Relaxed structures from a DFT study of these cases:
- an O vacancy with added F near the interface of amorphous SiO2 on amorphous InGaZnO4 (model 2)
- an O vacancy near the interface of amorphous SiO2 on amorphous InGaZnO4 (model 2)

They can include metastable forms and reference structures, such as a clean host or a free molecule. Learned potentials proposed many of the starting structures, and made any amorphous part.

A periodic cell (FGa20In20O150Si35Zn20, charge +3), relaxed in HSE06:
246
Lattice="11 0 0 0 11 0 0 0 26.7144" pbc="T T T"
In 8.353 5.656 0.004
In 10.982 9.042 0.039
O 3.532 9.052 0.147
Zn 8.996 1.173 0.176
O 6.95 1.422 0.193
Zn 10.768 3.528 0.566
O 7.215 3.898 0.573
O 6.742 6.836 0.7
Zn 5.849 0.051 0.849
O 6.794 9.405 0.886
O 9.732 10.583 0.992
Ga 2.556 10.512 1.083
Zn 2.663 7.569 1.206
O 9.79 7.901 1.363
Zn 2.449 2.563 1.66
O 3.939 6.223 1.685
O 4.223 0.061 1.777
O 9.581 2.432 1.783
O 1.442 9.211 1.839
O 1.061 4.068 2.001
O 9.098 5.328 2.059
O 1.684 0.877 2.194
In 8.477 9.247 2.219
Zn 10.668 0.771 2.268
Zn 10.728 6.545 2.279
In 5.746 6.537 2.489
In 7.919 3.39 2.584
O 1.485 6.842 2.943
O 3.479 3.294 3.077
In 2.815 5.236 3.143
O 7.446 7.605 3.394
Ga 4.506 10.284 3.438
O 6.669 2.018 3.5
O 8.846 10.793 3.549
O 6.789 5.043 3.619
Ga 1.607 8.599 3.623
In 0.06 3.585 3.719
Ga 8.516 5.986 3.772
O 3.488 8.784 3.761
O 6.29 10.162 3.758
Zn 4.857 2.397 4.031
O 0.16 1.604 4.198
Zn 1.983 0.925 4.275
O 9.183 4.008 4.388
O 4.463 6.234 4.386
O 10.067 6.699 4.446
Ga 7.348 0.597 4.487
O 3.897 0.621 4.557
O 0.889 9.998 4.736
Zn 6.599 8.514 4.908
Zn 10.18 0.073 4.956
O 1.532 4.636 5.057
Ga 5.778 5.149 5.295
Ga 3.719 7.647 5.432
O 1.802 7.724 5.546
O 4.638 3.644 5.643
O 8.779 1.209 5.752
O 4.99 8.968 5.99
O 9.058 9.285 5.962
O 7.808 9.749 6.033
Ga 2.815 3.668 6.085
In 0.284 6.226 6.096
O 6.648 6.747 6.105
O 6.259 0.982 6.248
O 2.297 1.88 6.185
In 9.05 3.265 6.391
O 7.103 4.25 6.374
In 4.418 0.019 6.542
Ga 1.265 9.342 6.467
F 0.12 0.094 7.01
O 3.971 6.659 7.032
O 9.575 5.322 7.1
Zn 6.096 2.777 7.218
Ga 7.775 5.829 7.29
O 2.721 9.979 7.311
Zn 7.912 0.525 7.417
Ga 0.998 1.684 7.466
O 10.835 3.053 7.473
Zn 5.552 7.723 7.535
O 0.059 8.424 7.569
Ga 9.274 8.787 7.833
O 2.824 4.099 7.86
O 8.002 2.345 8.146
O 1.083 6.09 8.187
O 8.227 7.419 8.322
Ga 2.97 5.933 8.369
O 4.465 0.659 8.59
Zn 10.966 4.562 8.74
O 8.562 10.229 8.659
Zn 3.395 2.55 8.899
O 5.428 3.117 8.994
O 7.157 5.323 9.02
O 5.453 8.811 9.039
O 1.71 1.486 9.115
In 3.571 9.762 9.232
Ga 0.722 7.843 9.333
O 2.594 7.792 9.583
O 4.156 5.785 9.817
Ga 8.669 6.185 9.838
Ga 8.598 2.709 9.863
Ga 5.658 4.702 9.93
O 9.979 1.536 10.135
O 0.437 9.584 10.148
O 9.452 4.404 10.165
O 10.268 7.124 10.175
Zn 9.765 10.607 10.179
In 5.321 1.391 10.446
In 6.822 8.852 10.549
Ga 0.699 2.006 10.553
O 3.748 2.708 10.847
O 1.041 3.824 10.839
O 7.343 2.132 11.111
O 3.45 10.59 11.102
Ga 3.674 7.082 11.184
O 7.852 7.085 11.222
O 6.027 10.662 11.336
O 8.599 9.709 11.531
Ga 2.733 3.929 11.692
O 5.961 4.758 11.734
In 1.542 10.13 11.798
O 5.297 7.895 11.89
Zn 10.568 4.644 11.972
O 0.906 1.125 12.127
O 3.005 5.679 12.271
In 9.625 7.971 12.272
O 2.702 8.267 12.321
In 7.496 0.351 12.579
Zn 6.935 3.39 12.692
O 10.799 6.346 12.747
In 6.702 6.37 12.858
In 4.308 9.658 12.855
Zn 1.448 7.076 13.262
O 0.29 9.059 13.329
O 2.58 3.417 13.441
O 6.147 1.877 13.516
O 10.34 3.472 13.629
O 8.088 4.724 13.56
O 8.974 0.671 13.842
O 8.166 7.578 13.844
O 2.416 10.485 13.829
In 0.943 2.11 13.933
O 5.636 10.521 14.153
In 3.433 5.063 14.329
O 5.251 6.215 14.415
Si 1.11 9.854 14.526
Si 9.175 4.088 14.619
Si 5.592 1.023 14.793
O 0.149 0.08 15.009
O 2.154 6.512 15.103
Si 9.507 10.969 15.167
O 4.127 1.519 15.255
O 8.975 9.472 15.345
O 8.315 3 15.445
Si 8.159 8.097 15.385
O 4.012 8.238 15.595
Si 5.282 7.234 15.718
O 1.644 2.498 15.751
O 9.856 5.02 15.765
O 6.583 8.149 15.777
O 1.422 8.911 15.78
O 6.585 1.161 16.064
Si 2.518 7.774 16.087
Si 3.159 2.409 16.184
O 3.88 3.974 16.18
O 9.162 0.764 16.51
Si 7.977 1.851 16.527
O 8.833 7.21 16.52
O 5.072 6.221 16.952
Si 9.401 5.828 17.108
Si 4.654 4.746 17.456
O 3.162 1.933 17.703
O 2.573 7.527 17.654
O 5.932 3.901 17.855
O 8.255 5.043 17.923
O 7.967 2.412 18.027
O 10.563 6.183 18.164
O 0.75 0.779 18.435
Si 7.402 3.826 18.537
O 3.64 4.835 18.672
Si 2.016 1.762 18.827
Si 2.582 7.921 19.23
O 1.401 3.182 19.279
O 9.864 9.781 19.265
O 2.994 9.455 19.487
Si 10.854 0.048 19.585
Si 10.854 6.554 19.724
O 1.131 7.53 19.785
O 2.887 1.075 20.006
O 3.65 7.041 20.037
O 7.357 3.859 20.138
Si 3.788 5.451 20.175
O 9.923 1.131 20.373
O 9.685 7.43 20.438
O 0.117 5.151 20.507
Si 9.284 8.99 20.6
Si 2.551 10.597 20.554
Si 1.25 4 20.665
O 0.955 10.502 20.652
O 5.241 5.221 20.755
O 2.64 4.744 21.048
O 7.692 9.051 20.959
Si 6.494 4.45 21.37
Si 9.391 0.582 21.806
O 0.971 2.885 21.804
O 9.807 9.969 21.846
O 7.773 0.535 21.927
O 3.177 10.467 22.012
O 7.356 5.499 22.21
Si 7.239 10.007 22.215
O 5.912 3.256 22.285
O 5.649 9.886 22.318
O 10.041 1.499 22.965
Si 4.404 10.615 23.017
Si 0.453 2.263 23.18
O 4.86 1.114 23.391
O 9.605 4.951 23.398
O 8.862 7.376 23.377
Si 8.262 5.868 23.479
Si 5.313 2.63 23.615
O 7.821 9.69 23.712
O 1.386 1.222 24.035
O 3.967 3.382 24.188
O 0.465 3.464 24.258
O 0.919 6.008 24.282
Si 8.876 8.652 24.363
O 3.931 9.934 24.402
Si 10.77 4.885 24.477
O 6.441 2.789 24.789
O 3.186 7.369 24.805
O 10.292 9.2 24.848
O 7.52 5.609 24.866
Si 2.035 6.386 25.38
Si 4.003 8.656 25.36
O 5.57 8.265 25.462
Si 1.21 1.283 25.645
Si 3.46 3.549 25.697
O 8.188 8.138 25.783
O 2.744 4.978 25.913
O 10.224 4.914 26.037
O 10.797 1.826 26.225
O 2.38 2.383 26.262
O 1.526 10.833 26.29
Si 6.328 2.872 26.394
Si 6.758 8.184 26.508
O 1.288 7.158 26.599
O 4.731 3.19 26.696
